Relaxed point defects in BiWIrO6 (Pna21)

Each is one defect in a periodic cell, named by the atoms that it adds and removes. Nearby atoms may have rearranged, and its site needn't be the most stable one. Unless it was free, the lattice is the bulk crystal's, which may come from another functional.

Nb in place of one W atom (Bi8Ir8NbO48W7, charge -1), relaxed in r2SCAN:
72
Lattice="0 5.324 -7.5253 0 -5.324 -7.5253 -11.3328 0 0" pbc="T T T"
Bi -6.124 0.354 -13.161
O -10.024 0.92 -13.215
O -1.563 0.252 -13.106
O -2.441 -1.94 -11.709
O -8.106 -0.731 -11.713
O -11.132 -1.302 -11.565
O -5.451 -1.412 -11.543
W -7.316 -2.33 -11.286
W -1.655 -0.34 -11.286
Ir -9.848 0.284 -11.3
Ir -4.143 2.362 -11.29
O -0.312 1.227 -11.035
O -5.927 1.384 -11.032
O -3.063 0.705 -10.891
O -8.871 1.978 -10.829
O -6.999 -1.711 -9.456
O -1.329 -0.937 -9.453
Bi -10.874 -2.355 -9.418
Bi -5.22 -0.307 -9.415
Bi -10.853 2.97 -9.44
O -6.984 3.654 -9.392
O -4.096 -2.403 -9.341
O -9.773 -0.271 -9.346
O -4.085 2.913 -9.335
O -3.21 -4.581 -7.928
O -8.906 -3.407 -7.95
O -3.236 0.721 -7.943
O -8.891 1.927 -7.931
O -0.216 -4.066 -7.798
O -5.874 -3.922 -7.799
O -0.208 1.25 -7.8
O -5.876 1.407 -7.8
W -9.682 -5.012 -7.518
W -4.02 -2.991 -7.525
Ir -7.18 -2.372 -7.544
Ir -1.509 -0.307 -7.533
W -9.681 0.324 -7.525
W -4.024 2.326 -7.505
Ir -7.164 2.966 -7.506
Ir -1.505 5.014 -7.533
O -5.381 -1.438 -7.263
O -11.038 -1.246 -7.269
O -5.355 3.881 -7.251
O -11.031 4.08 -7.268
O -2.619 -1.932 -7.12
O -8.29 -0.744 -7.138
O -2.609 3.378 -7.119
O -8.283 4.591 -7.101
O -4.328 -3.58 -5.685
Bi -0.461 -2.983 -5.654
O -10.006 0.936 -5.689
O -4.329 1.73 -5.679
Bi -0.459 2.334 -5.659
O -7.249 -2.989 -5.622
Bi -6.128 0.271 -5.596
O -1.562 0.256 -5.581
O -7.239 2.385 -5.561
O -2.411 -1.938 -4.184
O -8.04 -0.617 -4.243
O -11.106 -1.265 -4.036
O -5.372 -1.35 -4.02
W -1.644 -0.325 -3.752
Ir -9.811 0.309 -3.772
Ir -4.159 2.354 -3.762
Nb -7.367 -2.337 -3.74
O -0.301 1.232 -3.504
O -5.96 1.421 -3.492
O -3.043 0.727 -3.363
O -8.728 1.955 -3.336
O -1.327 -0.92 -1.93
Bi -5.208 -0.342 -1.897
O -9.757 -0.274 -1.822
